Relaxed crystal structures

CaBi2Te4 (R-3m), relaxed in r2SCAN:
{"group": "R-3m", "cell": {"a": 4.448, "c": 43.734}, "sites": [["Ca", "3a", 0, 0, 0], ["Bi", "6c", 0, 0, 0.4234], ["Te", "6c", 0, 0, 0.1283], ["Te", "6c", 0, 0, 0.2907]]}

Ca2BiO2(AsO4) (Cmc21), relaxed in r2SCAN0:
{"group": "Cmc2_1", "cell": {"a": 8.832, "b": 11.941, "c": 5.514}, "sites": [["Ca", "8b", 0.1976, 0.1066, 0], ["Bi", "4a", 0, 0.411, 0.0084], ["As", "4a", 0, 0.1822, 0.4554], ["O", "4a", 0, 0.0549, 0.3227], ["O", "4a", 0, 0.1793, 0.7579], ["O", "8b", 0.1505, 0.4982, 0.749], ["O", "8b", 0.1558, 0.2448, 0.3467]]}

Ca3Bi2Te6 (R-3m), relaxed in r2SCAN:
{"group": "R-3m", "cell": {"a": 4.471, "c": 65.668}, "sites": [["Ca", "3a", 0, 0, 0], ["Ca", "6c", 0, 0, 0.2769], ["Bi", "6c", 0, 0, 0.4495], ["Te", "6c", 0, 0, 0.0848], ["Te", "6c", 0, 0, 0.1918], ["Te", "6c", 0, 0, 0.3616]]}

Ca2BiScO6 (P21/c), relaxed in r2SCAN:
{"group": "P2_1/c", "cell": {"a": 5.57, "b": 5.769, "c": 9.739, "beta": 124.76}, "sites": [["Ca", "4e", 0.2655, 0.0553, 0.7502], ["Bi", "2a", 0, 0, 0], ["Sc", "2d", 0.5, 0, 0.5], ["O", "4e", 0.1396, 0.0437, 0.2495], ["O", "4e", 0.2542, 0.7001, 0.0583], ["O", "4e", 0.3605, 0.2, 0.0573]]}

SrCaYBiO6 (P21), relaxed in r2SCAN:
{"group": "P2_1", "cell": {"a": 5.782, "b": 5.968, "c": 8.303, "beta": 89.89}, "sites": [["Sr", "2a", 0.7653, 0.543, 1], ["Ca", "2a", 0.7397, 0.4419, 0.5012], ["Y", "2a", 0.7489, -0.0068, 0.7454], ["Bi", "2a", 0.7528, -0.0057, 0.2559], ["O", "2a", 0.8693, 0.0496, 0.4924], ["O", "2a", 0.6566, 0.9622, 0.0105], ["O", "2a", 0.9413, 0.2847, 0.1981], ["O", "2a", 0.5652, 0.7014, 0.3149], ["O", "2a", 0.9548, 0.3, 0.7958], ["O", "2a", 0.5424, 0.685, 0.6877]]}

Ca2YBiO6 (P21/c), relaxed in r2SCAN:
{"group": "P2_1/n", "cell": {"a": 5.681, "b": 5.915, "c": 8.207, "beta": 89.93}, "sites": [["Ca", "4e", 0.0159, 0.5553, 0.2484], ["Y", "2a", 0, 0, 0], ["Bi", "2d", 0, 0, 0.5], ["O", "4e", 0.1222, 0.0571, 0.7401], ["O", "4e", 0.1827, 0.295, 0.4317], ["O", "4e", 0.201, 0.3115, 0.0609]]}
